Relaxed surfaces of AlGaO3 (Pna21)

Miller indices refer to the conventional cell with roughly a = 4.9 Å, b = 8.5 Å, c = 9.1 Å. A slab's termination, or an adsorbate's site, needn't be the most stable one. Unless it was free, the lattice is the bulk crystal's, which may come from another functional.

A (011) slab (16 Al, 16 Ga and 48 O atoms), relaxed in r2SCAN with the first 32 atoms held:
80
Lattice="4.9215 0 0 0 12.4496 0 0 0 26.0259" pbc="T T F"
O 0.713 3.097 10.829
O 1.748 9.322 10.829
O 4.741 0.589 11.203
Al 4.035 2.305 11.239
O 2.641 6.814 11.203
Al 3.348 8.53 11.239
Ga 1.538 0.24 11.669
Ga 0.923 6.465 11.669
O 3.184 4.031 11.761
O 4.198 10.255 11.761
O 2.525 1.668 12.271
O 4.857 7.893 12.271
Al 1.521 3.308 12.439
Al 0.939 9.533 12.439
O 0.724 5.038 12.849
O 1.737 11.263 12.849
O 4.768 2.612 13.177
O 2.614 8.836 13.177
Al 3.982 4.308 13.518
Al 3.4 10.533 13.518
O 3.174 5.897 13.851
O 4.209 12.121 13.851
Ga 3.413 1.33 14.112
Ga 3.969 7.555 14.112
O 2.307 3.519 14.156
O 0.153 9.744 14.156
Al 1.574 5.428 14.609
Al 0.887 11.653 14.609
O 1.672 0.857 14.709
O 0.788 7.082 14.709
O 0.064 4.35 15.166
O 2.397 10.575 15.166
O 3.224 3.018 6.886
O 4.159 9.243 6.886
O 4.397 6.196 7.397
O 2.985 12.421 7.397
Al 3.806 4.475 7.587
Al 3.576 10.7 7.587
Ga 3.818 1.59 7.828
Ga 3.564 7.814 7.828
O 0.508 4.097 8.119
O 1.953 10.322 8.119
O 0.696 1.26 8.29
O 1.765 7.485 8.29
Al 0.998 5.838 8.485
Al 1.463 12.063 8.485
O 2.624 4.954 8.886
O 4.759 11.179 8.886
Ga 1.447 2.848 9.125
Ga 1.014 9.073 9.125
O 3.194 2.26 9.54
O 4.189 8.484 9.54
O 0.209 5.869 10.099
O 2.251 12.094 10.099
Ga 3.428 5.332 10.493
Ga 3.954 11.557 10.493
Ga 0.989 2.493 15.401
Ga 1.472 8.718 15.401
O 4.198 1.793 15.706
O 3.184 8.018 15.706
O 2.219 5.396 16.368
O 0.242 11.621 16.368
Ga 3.934 4.883 16.686
Ga 3.448 11.108 16.686
O 1.869 2.567 17.02
O 0.592 8.792 17.02
Al 3.505 1.774 17.352
Al 3.877 7.999 17.352
O 2.725 0.127 17.561
O 4.657 6.352 17.561
O 4.144 3.451 17.772
O 3.238 9.675 17.772
Ga 1.501 5.944 18.108
Ga 0.959 12.168 18.108
Al 0.808 3.015 18.382
Al 1.652 9.24 18.382
O 0.092 1.313 18.522
O 2.369 7.538 18.522
O 1.471 4.438 19.091
O 0.99 10.662 19.091

A (010) slab (16 Al, 16 Ga and 48 O atoms), relaxed in r2SCAN:
80
Lattice="4.9215 0 0 0 9.1328 0 0 0 31.1444" pbc="T T F"
O 0.147 3.585 6.881
O 2.726 5.582 6.87
Al 1.413 4.614 7.438
Ga 4.143 2.767 8.149
Ga 3.62 6.27 8.228
O 4.498 0.905 8.429
O 2.359 3.277 8.381
O 0.529 5.931 8.432
O 2.551 8.085 8.599
Al 1.05 9.092 8.754
O 4.764 3.385 9.87
O 3.065 5.672 9.922
Al 3.491 9.103 9.915
O 1.884 0.997 9.965
Ga 1.575 2.838 9.992
O 0.175 8.099 9.974
Ga 1.382 6.538 10.074
Al 3.989 4.564 11.098
O 2.423 8.026 11.22
O 4.282 0.913 11.281
O 0.632 5.464 11.379
O 2.507 3.428 11.46
Al 0.93 0.035 11.613
Ga 3.451 1.931 12.593
Ga 3.391 7.352 12.619
Al 1.489 4.519 12.693
O 3.146 5.509 12.694
O 0.192 7.927 12.747
O 1.718 1.184 12.755
O 4.744 3.505 12.767
O 2.286 3.512 14.113
O 4.162 1.178 14.197
Al 3.955 4.522 14.17
O 0.699 5.507 14.184
O 2.656 7.929 14.213
Ga 0.978 1.939 14.333
Ga 0.941 7.346 14.327
Al 3.372 0.035 15.398
O 0.046 3.435 15.416
O 3.147 5.464 15.497
O 1.774 0.898 15.647
Al 1.55 4.601 15.746
O 4.876 8.001 15.728
Ga 3.98 2.779 16.818
Ga 3.943 6.505 16.811
O 2.265 3.363 16.932
O 0.759 5.744 16.947
O 4.223 0.941 16.96
O 2.636 8.079 17.032
Al 0.967 9.089 16.975
O 4.73 3.36 18.397
O 3.204 5.751 18.39
O 0.177 8.071 18.377
O 1.776 0.942 18.451
Ga 1.531 2.785 18.526
Al 3.432 9.085 18.452
Ga 1.47 6.497 18.551
Al 3.992 4.601 19.531
O 2.415 7.994 19.684
O 4.289 0.897 19.765
O 2.499 3.459 19.925
O 0.639 5.479 19.864
Al 0.932 9.131 20.046
Ga 3.54 1.971 21.07
O 1.856 1.106 21.222
O 4.747 3.532 21.17
Al 1.43 4.537 21.23
O 3.038 5.564 21.179
Ga 3.346 7.404 21.152
O 0.157 7.952 21.275
Al 3.872 4.526 22.39
O 2.371 3.519 22.545
O 4.393 1.365 22.713
O 0.423 5.471 22.715
O 2.563 7.844 22.763
Ga 1.301 1.704 22.916
Ga 0.778 7.333 22.995
Al 3.509 0.048 23.706
O 2.195 1.015 24.274
O 4.775 8.151 24.263

A (001) slab (16 Al, 16 Ga and 48 O atoms), relaxed in r2SCAN with the first 40 atoms held:
80
Lattice="4.9215 0 0 0 8.4607 0 0 0 31.3454" pbc="T T F"
Ga 3.413 1.263 11.536
Ga 0.952 2.968 11.536
O 1.672 1.379 12.289
O 4.133 2.851 12.289
O 4.198 5.604 12.524
O 1.737 7.087 12.524
O 1.748 4.286 12.576
O 4.209 8.405 12.576
Al 0.887 0.182 13.435
Al 3.348 4.048 13.435
Al 0.939 5.61 13.515
Al 3.4 7.081 13.515
O 2.614 5.678 14.527
O 0.153 7.013 14.527
O 4.857 4.372 14.604
O 2.397 8.319 14.604
O 0.18 1.375 14.67
O 2.641 2.856 14.67
Ga 3.384 1.27 15.243
Ga 0.923 2.96 15.243
Ga 3.969 5.493 16.103
Ga 1.509 7.198 16.103
O 0.788 5.61 16.855
O 3.249 7.081 16.855
O 0.713 0.056 17.142
O 3.184 1.374 17.091
O 0.724 2.857 17.091
O 3.174 4.175 17.142
Al 1.574 4.412 18.001
Al 4.035 8.279 18.001
Al 1.521 1.379 18.081
Al 3.982 2.851 18.081
O 4.768 1.448 19.094
O 2.307 2.783 19.094
O 2.525 0.142 19.17
O 0.064 4.089 19.17
O 2.28 5.605 19.237
O 4.741 7.086 19.237
Ga 3.999 5.501 19.809
Ga 1.538 7.191 19.809
O 0.943 5.517 7.506
Ga 4.075 5.493 7.504
Ga 1.614 7.198 7.504
O 3.404 7.174 7.506
O 0.687 0.141 7.938
O 3.148 4.089 7.938
O 3.183 1.376 8.025
O 0.723 2.855 8.025
Al 1.586 1.48 8.843
Al 4.046 2.751 8.843
Al 4.028 0.013 8.891
Al 1.567 4.217 8.891
O 2.276 5.663 9.935
O 4.737 7.028 9.935
O 2.474 0.092 10.003
O 4.764 1.402 10.015
O 2.303 2.829 10.015
O 0.013 4.139 10.003
Ga 3.938 5.496 10.709
Ga 1.477 7.195 10.709
Ga 3.386 1.286 20.672
Ga 0.925 2.945 20.672
O 1.676 1.385 21.486
O 4.137 2.845 21.486
O 4.227 5.597 21.611
O 1.766 7.094 21.611
O 4.188 0.094 21.814
O 1.727 4.136 21.814
Al 0.958 0.026 22.697
Al 3.419 4.204 22.697
Al 0.939 5.662 22.773
Al 3.4 7.029 22.773
O 2.574 5.611 23.523
O 0.114 7.08 23.523
Ga 3.527 1.238 23.653
Ga 1.066 2.992 23.653
O 0.014 4.393 23.735
O 2.474 8.298 23.735
O 0.37 1.352 23.925
O 2.831 2.878 23.925

A (112) slab (32 Al, 32 Ga and 96 O atoms), relaxed in r2SCAN with the first 67 atoms held:
160
Lattice="9.788 0 0 -4.8388 12.4819 0 0 0 27.2127" pbc="T T F"
O 1.337 3.148 11.214
Ga 5.464 5.249 11.157
O 3.502 9.411 11.191
Al -2.186 7.68 11.334
O -1.147 9.314 11.295
Al 3.023 7.555 11.468
Ga 5.219 9.976 11.521
Al 1.902 1.336 11.561
O 2.861 11.984 11.731
Ga -0.38 3.518 11.754
O 7.003 6.027 11.847
O 2.013 6.065 11.806
O -2.061 12.117 11.934
Ga 2.752 4.384 12.086
O 1.245 8.48 12.077
O 6.216 8.576 12.184
O 3.51 2.059 12.271
O 8.454 2.122 12.412
Ga 2.087 10.368 12.362
Al 9.13 0.394 12.456
Al 0.462 6.729 12.471
Al 4.55 0.269 12.59
Ga 6.71 2.647 12.689
O 4.487 4.814 12.728
O 0.351 11.039 12.746
O -0.369 5.023 12.85
O 5.208 11.175 12.945
O -1.146 7.488 13.142
O 3.698 7.634 13.195
O 1.119 1.066 13.336
Ga -0.625 9.503 13.291
O 5.936 1.18 13.424
Al -2.047 5.784 13.486
O 1.978 3.869 13.743
Ga 5.442 7.947 13.699
Al -2.902 11.863 13.659
O 6.9 4.081 13.861
O -2.164 10.246 14.017
O 2.826 10.208 14.058
O 3.512 0.346 14.222
O 8.65 0.249 14.326
Ga 2.989 2.35 14.27
O 1.028 6.511 14.303
Al 5.127 4.78 14.447
O 6.166 6.414 14.408
Al 0.548 4.655 14.58
Ga 2.744 7.076 14.634
Al 4.377 10.918 14.674
O 0.386 9.085 14.843
Ga 6.934 0.618 14.867
O -0.462 3.165 14.919
O 4.528 3.127 14.96
O 5.253 9.217 15.047
Ga 0.278 1.484 15.199
O -1.229 5.581 15.189
O 3.741 5.676 15.297
O -3.803 11.641 15.383
Ga -0.388 7.469 15.474
O 1.14 11.705 15.525
Al 7.775 3.83 15.583
Al 1.816 9.976 15.568
Al -2.763 9.851 15.702
O 2.013 1.915 15.841
Ga -0.603 12.229 15.801
O -2.123 8.139 15.858
O 6.944 2.123 15.962
O 2.734 8.275 16.058
O 3.387 0.945 6.853
O -2.91 9.251 7.343
Ga 4.85 1.061 7.799
O -1.164 6.385 7.819
O 2.928 3.822 7.959
O -4.075 11.983 7.987
Ga 2.118 0.745 8.108
Ga -1.797 8.057 8.067
O 1.056 12.122 8.102
O 4.09 6.152 8.154
Al -3.947 10.246 8.297
O 0.717 2.033 8.463
Al 4.434 4.325 8.631
O -0.259 8.994 8.628
O 4.417 9.104 8.571
Al 0.117 10.732 8.646
O 5.284 2.561 8.761
Ga 2.391 6.176 8.821
O -1.383 11.509 9.012
Ga 5.148 7.424 9.077
Ga 9.393 0.628 9.169
Al 1.805 3.265 9.221
O 1.077 5.021 9.204
O 3.425 11.517 9.211
O 6.059 4.826 9.278
O 7.709 1.588 9.425
Ga -0.688 5.623 9.361
Al 3.036 9.804 9.472
Al 6.968 3.227 9.608
O -2.89 7.685 9.624
O 2.131 7.851 9.65
O 2.802 1.628 9.829
O 1.305 10.27 9.967
Ga 6.837 0.016 10.074
O -3.611 10.403 10.078
O -1.3 4.067 10.178
Al 0.45 8.591 10.316
O 3.718 4.051 10.378
Al 4.388 2.26 10.572
Ga -1.916 10.871 10.603
O 4.451 6.818 10.69
O -0.432 6.978 10.71
O 0.345 0.609 10.932
O 5.204 0.632 10.859
O 5.989 3.161 11.147
O 6.199 4.547 16.332
O 1.161 4.724 16.342
Ga 6.722 6.667 16.393
O 3.541 10.643 16.376
Al 5.233 2.865 16.586
O -1.339 10.753 16.584
Ga 2.903 5.075 16.79
Al 4.441 8.948 16.801
O 9.299 0.993 16.892
O 4.433 1.206 16.961
O 5.152 7.27 17.064
O 0.377 7.387 17.13
O -3.777 9.915 17.381
Al 2.558 1.969 17.533
O 3.732 3.547 17.464
O 8.355 3.525 17.526
Ga -4.319 11.881 17.524
Al 7.809 1.742 17.565
O 1.36 9.912 17.625
Ga 0.296 4.081 17.899
Al 1.942 8.056 17.896
O -2.136 6.167 17.985
O 2.031 0.346 18.065
Ga -0.437 10.193 18.142
O 6.914 0.331 18.238
O 2.826 6.275 18.218
Ga 2.851 11.049 18.17
O 6.148 2.661 18.294
Ga 6.667 4.599 18.328
O 3.564 8.683 18.398
Al 5.273 0.975 18.621
O 1.565 3.003 18.572
Al -0.595 7.09 18.616
Al 4.647 7.056 18.785
O -1.353 8.76 18.814
O 4.383 11.497 18.947
O 5.106 5.159 19.142
O 0.081 5.412 19.15
O -0.278 11.836 19.051
Ga -3.173 9.39 19.257
O 3.816 1.734 19.515
Ga 3.604 3.757 19.453
O 1.083 7.636 19.503
Al -1.924 12.354 19.495
Al 1.684 5.979 19.688
O 5.78 7.913 19.784
O -2.666 10.936 20.062
O 2.669 4.845 20.53

A (010) slab (8 Al, 8 Ga and 24 O atoms), relaxed in r2SCAN with the first 20 atoms held:
40
Lattice="4.9215 0 0 0 9.1328 0 0 0 22.6837" pbc="T T F"
O 0.153 8.08 9.894
O 1.737 0.95 9.968
O 4.741 3.371 9.967
O 3.249 5.752 9.963
Al 3.4 9.093 9.962
Ga 1.538 2.798 10.072
Ga 1.509 6.505 10.079
Al 4.035 4.606 11.16
O 2.397 8.004 11.2
O 4.209 0.899 11.286
O 0.713 5.465 11.397
Al 0.887 0.04 11.524
O 2.525 3.437 11.483
Ga 3.413 1.938 12.604
Ga 3.384 7.365 12.612
O 1.672 1.186 12.721
Al 1.521 4.526 12.721
O 3.184 5.517 12.716
O 0.18 7.937 12.716
O 4.768 3.514 12.789
O 0.192 3.569 6.947
O 2.826 5.527 6.918
Al 1.488 4.575 7.484
Ga 4.153 2.778 8.213
Ga 3.742 6.251 8.242
O 4.437 0.919 8.42
O 2.372 3.277 8.483
O 0.64 5.887 8.46
O 2.516 8.093 8.595
Al 0.981 9.068 8.692
Al 3.94 4.502 13.991
O 2.406 3.526 14.089
O 4.281 1.321 14.224
O 2.549 7.843 14.2
O 0.485 5.485 14.264
Ga 1.179 1.684 14.441
Ga 0.768 7.345 14.471
Al 3.433 0.009 15.2
O 4.73 8.136 15.736
O 2.096 0.961 15.765

A (010) slab (8 Al, 8 Ga and 24 O atoms), relaxed in r2SCAN with the first 23 atoms held:
40
Lattice="4.9215 0 0 0 9.1328 0 0 0 22.6837" pbc="T T F"
O 0.192 3.569 5.697
O 2.826 5.527 5.668
Al 1.488 4.575 6.234
Ga 4.153 2.778 6.963
Ga 3.742 6.251 6.992
O 4.437 0.919 7.17
O 2.372 3.277 7.233
O 0.64 5.887 7.21
O 2.516 8.093 7.345
Al 0.981 9.068 7.442
O 0.153 8.08 8.644
O 1.737 0.95 8.718
O 4.741 3.371 8.717
O 3.249 5.752 8.713
Al 3.4 9.093 8.712
Ga 1.538 2.798 8.822
Ga 1.509 6.505 8.829
Al 4.035 4.606 9.91
O 4.209 0.899 10.036
O 2.397 8.004 9.95
O 0.713 5.465 10.147
O 2.525 3.437 10.233
Al 0.887 0.04 10.274
Ga 3.497 1.998 11.346
Ga 3.332 7.427 11.413
O 1.801 1.125 11.475
O 4.773 3.543 11.484
Al 1.467 4.536 11.532
O 3.086 5.568 11.465
O 0.143 7.968 11.526
Al 3.901 4.537 12.704
O 2.402 3.533 12.841
O 4.347 1.36 12.976
O 0.452 5.486 13.01
O 2.545 7.858 13.023
Ga 1.253 1.671 13.179
Ga 0.761 7.353 13.251
Al 3.478 0.048 13.974
O 2.158 1.011 14.541
O 4.755 8.163 14.524

A (010) slab with OH added as an adsorbate (16 Al, 16 Ga, 1 H and 49 O atoms, net moment 1 μB), relaxed in r2SCAN with the first 46 atoms held:
82
Lattice="-9.843 0 0 -4.9215 -9.1328 0 0 0 22.6837" pbc="T T F"
O -9.651 -5.564 5.697
O -4.73 -5.564 5.697
O -7.017 -3.606 5.668
O -2.096 -3.606 5.668
Al -8.355 -4.558 6.234
Al -3.433 -4.558 6.234
Ga -10.611 -6.355 6.963
Ga -5.69 -6.355 6.963
Ga -11.022 -2.882 6.992
Ga -6.1 -2.882 6.992
O -10.328 -8.214 7.17
O -5.406 -8.214 7.17
O -12.392 -5.856 7.233
O -7.471 -5.856 7.233
O -9.203 -3.246 7.21
O -4.281 -3.246 7.21
O -7.327 -1.04 7.345
O -2.406 -1.04 7.345
Al -8.862 -0.064 7.442
Al -3.94 -0.064 7.442
O -9.69 -1.053 8.644
O -4.768 -1.053 8.644
O -13.027 -8.183 8.718
O -8.106 -8.183 8.718
O -10.023 -5.762 8.717
O -5.102 -5.762 8.717
O -11.515 -3.381 8.713
O -6.594 -3.381 8.713
Al -6.443 -0.04 8.712
Al -1.521 -0.04 8.712
Ga -13.227 -6.334 8.822
Ga -8.305 -6.334 8.822
Ga -8.334 -2.628 8.829
Ga -3.413 -2.628 8.829
Al -10.73 -4.527 9.91
Al -5.808 -4.527 9.91
O -10.556 -8.234 10.036
O -5.634 -8.234 10.036
O -7.446 -1.129 9.95
O -2.525 -1.129 9.95
O -9.13 -3.667 10.147
O -4.209 -3.667 10.147
O -12.24 -5.696 10.233
O -7.318 -5.696 10.233
Al -13.878 -9.093 10.274
Al -8.956 -9.093 10.274
Ga -11.292 -7.146 11.319
Ga -6.396 -7.136 11.349
O -6.731 -3.564 11.428
Ga -1.585 -1.793 11.398
Ga -6.491 -1.719 11.386
O -12.99 -8.027 11.459
O -8.09 -7.971 11.53
O -9.973 -5.626 11.465
O -5.063 -5.587 11.468
Al -8.377 -4.561 11.531
Al -3.426 -4.61 11.536
O -11.647 -3.64 11.548
O -4.756 -1.205 11.499
O -9.727 -1.145 11.508
Al -5.927 -4.589 12.682
O -10.491 -7.968 12.841
O -12.428 -5.691 12.823
O -7.418 -5.572 12.826
Al -10.736 -4.775 12.887
O -9.327 -3.589 12.898
O -5.504 -7.712 12.998
O -4.462 -3.643 13.023
O -7.284 -1.33 13.015
O -2.356 -1.291 13.015
Ga -13.499 -7.37 13.134
Ga -8.762 -7.179 13.222
Ga -9.086 -1.782 13.193
Ga -4.138 -1.78 13.213
Al -6.404 -9.042 13.877
Al -6.394 -0.013 13.904
O -9.941 -5.795 14.182
O -12.613 -8.141 14.505
O -7.778 -8.115 14.451
O -5.068 -0.972 14.52
O -9.999 -0.894 14.461
H -10.572 -6.336 14.673

A (010) slab with OH added as an adsorbate (16 Al, 16 Ga, 1 H and 49 O atoms, net moment 0.8 μB), relaxed in r2SCAN with the first 46 atoms held:
82
Lattice="-9.843 0 0 -4.9215 -9.1328 0 0 0 22.6837" pbc="T T F"
O -9.651 -5.564 5.697
O -4.73 -5.564 5.697
O -7.017 -3.606 5.668
O -2.096 -3.606 5.668
Al -8.355 -4.558 6.234
Al -3.433 -4.558 6.234
Ga -10.611 -6.355 6.963
Ga -5.69 -6.355 6.963
Ga -11.022 -2.882 6.992
Ga -6.1 -2.882 6.992
O -10.328 -8.214 7.17
O -5.406 -8.214 7.17
O -12.392 -5.856 7.233
O -7.471 -5.856 7.233
O -9.203 -3.246 7.21
O -4.281 -3.246 7.21
O -7.327 -1.04 7.345
O -2.406 -1.04 7.345
Al -8.862 -0.064 7.442
Al -3.94 -0.064 7.442
O -9.69 -1.053 8.644
O -4.768 -1.053 8.644
O -13.027 -8.183 8.718
O -8.106 -8.183 8.718
O -10.023 -5.762 8.717
O -5.102 -5.762 8.717
O -11.515 -3.381 8.713
O -6.594 -3.381 8.713
Al -6.443 -0.04 8.712
Al -1.521 -0.04 8.712
Ga -13.227 -6.334 8.822
Ga -8.305 -6.334 8.822
Ga -8.334 -2.628 8.829
Ga -3.413 -2.628 8.829
Al -10.73 -4.527 9.91
Al -5.808 -4.527 9.91
O -10.556 -8.234 10.036
O -5.634 -8.234 10.036
O -7.446 -1.129 9.95
O -2.525 -1.129 9.95
O -9.13 -3.667 10.147
O -4.209 -3.667 10.147
O -12.24 -5.696 10.233
O -7.318 -5.696 10.233
Al -13.878 -9.093 10.274
Al -8.956 -9.093 10.274
Ga -11.267 -7.081 11.335
Ga -6.439 -1.743 11.335
Ga -6.455 -7.1 11.42
O -5.032 -5.593 11.441
O -6.691 -3.563 11.385
Ga -1.565 -1.758 11.387
O -12.917 -8.091 11.454
Al -3.424 -4.638 11.493
O -11.685 -3.596 11.541
O -9.694 -1.16 11.509
O -4.721 -1.186 11.521
O -8.114 -8.083 11.584
O -10.036 -5.567 11.551
Al -8.377 -4.627 11.568
O -12.471 -5.765 12.735
Al -5.897 -4.58 12.65
O -7.31 -5.584 12.781
O -5.461 -7.77 12.942
Al -10.854 -4.578 12.944
O -9.234 -3.623 12.9
O -10.588 -7.779 13.012
Ga -13.514 -7.323 13.039
O -4.436 -3.657 13.029
O -7.189 -1.404 13.011
Ga -8.991 -1.839 13.123
O -2.263 -1.268 13.051
Ga -4.041 -1.874 13.198
Ga -8.805 -8.083 13.364
Al -6.246 -9.041 13.94
Al -6.444 -0.026 13.86
O -4.873 -0.691 14.294
O -12.812 -8.314 14.452
O -9.775 -0.88 14.469
O -7.559 -8.156 14.611
O -11.27 -4.31 14.591
H -10.645 -3.845 15.148

A (010) slab (16 Al, 16 Ga and 48 O atoms), relaxed in HSE06+D4 with the first 46 atoms held:
80
Lattice="-9.843 0 0 -4.9215 -9.1328 0 0 0 22.6837" pbc="T T F"
O -9.651 -5.564 5.697
O -4.73 -5.564 5.697
O -7.017 -3.606 5.668
O -2.096 -3.606 5.668
Al -8.355 -4.558 6.234
Al -3.433 -4.558 6.234
Ga -10.611 -6.355 6.963
Ga -5.69 -6.355 6.963
Ga -11.022 -2.882 6.992
Ga -6.1 -2.882 6.992
O -10.328 -8.214 7.17
O -5.406 -8.214 7.17
O -12.392 -5.856 7.233
O -7.471 -5.856 7.233
O -9.203 -3.246 7.21
O -4.281 -3.246 7.21
O -7.327 -1.04 7.345
O -2.406 -1.04 7.345
Al -8.862 -0.064 7.442
Al -3.94 -0.064 7.442
O -9.69 -1.053 8.644
O -4.768 -1.053 8.644
O -13.027 -8.183 8.718
O -8.106 -8.183 8.718
O -10.023 -5.762 8.717
O -5.102 -5.762 8.717
O -11.515 -3.381 8.713
O -6.594 -3.381 8.713
Al -6.443 -0.04 8.712
Al -1.521 -0.04 8.712
Ga -13.227 -6.334 8.822
Ga -8.305 -6.334 8.822
Ga -8.334 -2.628 8.829
Ga -3.413 -2.628 8.829
Al -10.73 -4.527 9.91
Al -5.808 -4.527 9.91
O -10.556 -8.234 10.036
O -5.634 -8.234 10.036
O -7.446 -1.129 9.95
O -2.525 -1.129 9.95
O -9.13 -3.667 10.147
O -4.209 -3.667 10.147
O -12.24 -5.696 10.233
O -7.318 -5.696 10.233
Al -13.878 -9.093 10.274
Al -8.956 -9.093 10.274
Ga -11.271 -7.129 11.326
Ga -6.349 -7.129 11.326
O -11.672 -3.567 11.443
O -6.751 -3.567 11.443
Ga -6.5 -1.714 11.387
Ga -1.578 -1.714 11.387
O -12.964 -8.002 11.454
O -8.043 -8.002 11.454
O -9.988 -5.593 11.466
O -5.067 -5.593 11.466
Al -8.372 -4.6 11.517
Al -3.451 -4.6 11.517
O -9.697 -1.167 11.505
O -4.776 -1.167 11.505
Al -10.862 -4.598 12.675
Al -5.94 -4.598 12.675
O -12.357 -5.593 12.82
O -7.435 -5.593 12.82
O -10.42 -7.772 12.944
O -5.498 -7.772 12.944
O -9.392 -3.651 12.983
O -4.47 -3.651 12.983
O -7.298 -1.279 12.985
O -2.376 -1.279 12.985
Ga -13.52 -7.47 13.146
Ga -8.599 -7.47 13.146
Ga -9.075 -1.788 13.215
Ga -4.153 -1.788 13.215
Al -11.288 -9.089 13.928
Al -6.367 -9.089 13.928
O -12.604 -8.128 14.495
O -7.683 -8.128 14.495
O -10.012 -0.971 14.473
O -5.091 -0.971 14.473

A (010) slab with OH added as an adsorbate (16 Al, 16 Ga, 1 H and 49 O atoms, net moment 1 μB), relaxed in HSE06+D4 with the first 46 atoms held:
82
Lattice="-9.843 0 0 -4.9215 -9.1328 0 0 0 22.6837" pbc="T T F"
O -9.651 -5.564 5.697
O -4.73 -5.564 5.697
O -7.017 -3.606 5.668
O -2.096 -3.606 5.668
Al -8.355 -4.558 6.234
Al -3.433 -4.558 6.234
Ga -10.611 -6.355 6.963
Ga -5.69 -6.355 6.963
Ga -11.022 -2.882 6.992
Ga -6.1 -2.882 6.992
O -10.328 -8.214 7.17
O -5.406 -8.214 7.17
O -12.392 -5.856 7.233
O -7.471 -5.856 7.233
O -9.203 -3.246 7.21
O -4.281 -3.246 7.21
O -7.327 -1.04 7.345
O -2.406 -1.04 7.345
Al -8.862 -0.064 7.442
Al -3.94 -0.064 7.442
O -9.69 -1.053 8.644
O -4.768 -1.053 8.644
O -13.027 -8.183 8.718
O -8.106 -8.183 8.718
O -10.023 -5.762 8.717
O -5.102 -5.762 8.717
O -11.515 -3.381 8.713
O -6.594 -3.381 8.713
Al -6.443 -0.04 8.712
Al -1.521 -0.04 8.712
Ga -13.227 -6.334 8.822
Ga -8.305 -6.334 8.822
Ga -8.334 -2.628 8.829
Ga -3.413 -2.628 8.829
Al -10.73 -4.527 9.91
Al -5.808 -4.527 9.91
O -10.556 -8.234 10.036
O -5.634 -8.234 10.036
O -7.446 -1.129 9.95
O -2.525 -1.129 9.95
O -9.13 -3.667 10.147
O -4.209 -3.667 10.147
O -12.24 -5.696 10.233
O -7.318 -5.696 10.233
Al -13.878 -9.093 10.274
Al -8.956 -9.093 10.274
Ga -11.329 -7.142 11.278
Ga -6.377 -7.128 11.325
O -6.734 -3.563 11.421
Ga -1.553 -1.807 11.356
Ga -6.488 -1.717 11.37
O -13.017 -8.014 11.453
O -8.073 -7.961 11.504
O -9.949 -5.639 11.462
O -5.066 -5.586 11.464
Al -8.371 -4.552 11.51
Al -3.423 -4.609 11.521
O -11.632 -3.645 11.523
O -4.758 -1.213 11.464
O -9.71 -1.142 11.509
Al -5.931 -4.584 12.661
O -10.491 -7.953 12.755
O -12.429 -5.667 12.802
O -7.419 -5.577 12.816
Al -10.734 -4.768 12.856
O -9.315 -3.597 12.873
O -2.367 -1.276 12.94
O -5.518 -7.705 13.007
O -4.48 -3.628 13.011
O -7.239 -1.331 13.018
Ga -13.484 -7.377 13.148
Ga -8.824 -7.115 13.065
Ga -9.047 -1.795 13.192
Ga -4.139 -1.772 13.162
Al -6.34 -9.118 13.786
Al -11.285 -9.098 13.87
O -9.956 -5.811 14.145
O -7.785 -8.124 14.371
O -10.006 -0.954 14.432
O -12.55 -8.095 14.488
O -4.942 -0.815 14.452
H -10.613 -6.369 14.581
